Relaxed point defects in Gd12Sr6Al12O41 (Cm)

Each is one defect in a periodic cell, named by the atoms that it adds and removes. Nearby atoms may have rearranged, and its site needn't be the most stable one. Unless it was free, the lattice is the bulk crystal's, which may come from another functional.

One Gd vacancy (Al24Gd23O82Sr12, net moment 6 μB), relaxed in r2SCAN:
141
Lattice="-9.8269 -2.6246 -0.0059 -9.8269 -13.1231 -0.0059 -9.8448 -13.1231 15.7437" pbc="T T T"
Gd -16.086 -13.126 0.02
O -13.793 -13.144 0.018
Gd -13.388 -10.505 0.005
O -13.851 -8.104 0.008
Al -7.663 -7.874 0
Al -7.745 -2.64 -0.001
Gd -3.502 -2.545 0.03
Gd -9.794 -10.573 0.057
Gd -6.357 -5.207 0.05
O -17.766 -14.4 1.212
O -11.752 -11.792 1.233
O -11.558 -9.159 1.198
O -8.059 -9.196 1.212
O -11.802 -14.371 1.296
O -11.943 -6.616 1.285
O -7.798 -6.592 1.258
O -7.846 -3.916 1.278
O -13.612 -10.362 2.434
O -15.716 -13.075 2.457
Sr -19.62 -15.831 2.606
O -13.665 -15.613 2.577
O -9.833 -10.578 2.579
Al -11.675 -10.493 2.602
Al -7.972 -10.497 2.63
Al -11.667 -5.253 2.577
Al -8.035 -5.256 2.582
O -5.815 -5.214 2.576
Sr -16.031 -15.75 2.656
Gd -13.398 -13.183 2.654
Gd -13.413 -7.914 2.68
Sr -6.181 -7.871 2.674
Sr -9.798 -7.829 2.659
O -9.853 -5.311 2.684
O -11.8 -14.417 3.935
O -11.933 -11.803 3.923
O -11.795 -9.18 3.921
O -11.918 -6.562 3.938
O -17.707 -17.076 3.955
O -17.619 -14.392 3.972
O -7.872 -9.198 3.955
O -7.801 -6.528 3.971
Sr -19.657 -18.349 5.224
Al -17.815 -15.737 5.234
Gd -13.389 -15.696 5.214
O -13.869 -13.24 5.159
Al -11.686 -13.11 5.236
Sr -9.824 -10.483 5.222
O -13.852 -8.012 5.173
Al -11.695 -7.861 5.242
Al -7.99 -7.858 5.241
Gd -6.314 -5.2 5.218
Gd -16.137 -13.083 5.264
O -9.848 -13.047 5.272
O -15.638 -10.622 5.347
Gd -13.387 -10.455 5.259
O -9.85 -7.814 5.275
O -15.647 -15.859 5.356
O -21.804 -19.688 6.557
O -17.695 -17.06 6.569
O -17.582 -14.437 6.577
O -11.863 -14.429 6.56
O -11.972 -11.814 6.56
O -11.856 -9.187 6.558
O -7.867 -9.185 6.575
O -7.748 -6.564 6.577
Gd -16.095 -15.8 7.84
Gd -6.273 -7.909 7.839
Gd -23.243 -21.034 7.873
Al -21.548 -18.38 7.869
O -19.684 -18.442 7.874
Al -17.815 -18.381 7.87
O -15.661 -18.253 7.882
Sr -19.66 -15.773 7.858
O -13.834 -15.62 7.931
Gd -13.408 -13.176 7.882
O -15.661 -13.004 7.878
O -9.855 -10.566 7.88
Al -11.709 -10.507 7.873
Al -7.995 -10.509 7.878
O -13.836 -10.375 7.922
Sr -9.84 -7.888 7.863
O -21.651 -22.304 9.181
O -21.774 -19.687 9.185
O -17.559 -19.686 9.188
O -17.686 -17.06 9.188
O -17.57 -14.432 9.188
O -11.826 -14.426 9.195
O -11.944 -11.816 9.19
O -7.849 -9.183 9.196
Gd -23.23 -23.579 10.463
O -23.671 -21.125 10.519
Al -21.523 -20.983 10.485
Al -17.809 -20.981 10.494
O -19.667 -20.928 10.5
Sr -19.671 -18.345 10.487
Gd -16.12 -18.321 10.508
O -15.677 -15.87 10.531
Al -17.804 -15.738 10.497
Gd -13.41 -15.697 10.506
O -13.867 -13.241 10.538
Gd -16.123 -13.08 10.473
Al -11.682 -13.112 10.503
O -9.836 -13.041 10.515
Sr -9.843 -10.482 10.496
O -25.489 -23.748 10.562
O -21.642 -22.314 11.799
O -17.699 -22.307 11.821
O -21.769 -19.684 11.807
O -17.581 -19.682 11.812
O -17.698 -17.061 11.814
O -17.56 -14.421 11.813
O -11.823 -14.43 11.813
O -11.956 -11.805 11.809
Gd -23.256 -21.043 13.034
Al -21.52 -23.625 13.115
Al -17.836 -23.623 13.128
Sr -19.673 -20.972 13.07
Gd -16.08 -21.032 13.064
O -19.681 -18.45 13.063
O -15.651 -18.255 13.082
Sr -19.663 -15.824 13.132
Gd -16.097 -15.798 13.079
O -13.853 -15.599 13.084
Gd -13.425 -13.171 13.065
O -25.547 -26.091 13.215
O -19.681 -23.722 13.153
O -23.624 -23.484 13.172
Al -21.496 -18.381 13.152
Al -17.865 -18.385 13.16
O -21.704 -24.926 14.437
O -21.836 -19.721 14.422
O -17.534 -19.734 14.411
O -17.64 -17.024 14.412
O -17.676 -14.429 14.447
O -11.878 -14.391 14.414
O -21.521 -22.281 14.453
O -17.893 -22.288 14.477
Al -21.714 -26.252 15.728
O -25.508 -23.844 15.651
Al -21.865 -20.993 15.728
O -15.667 -15.734 15.667
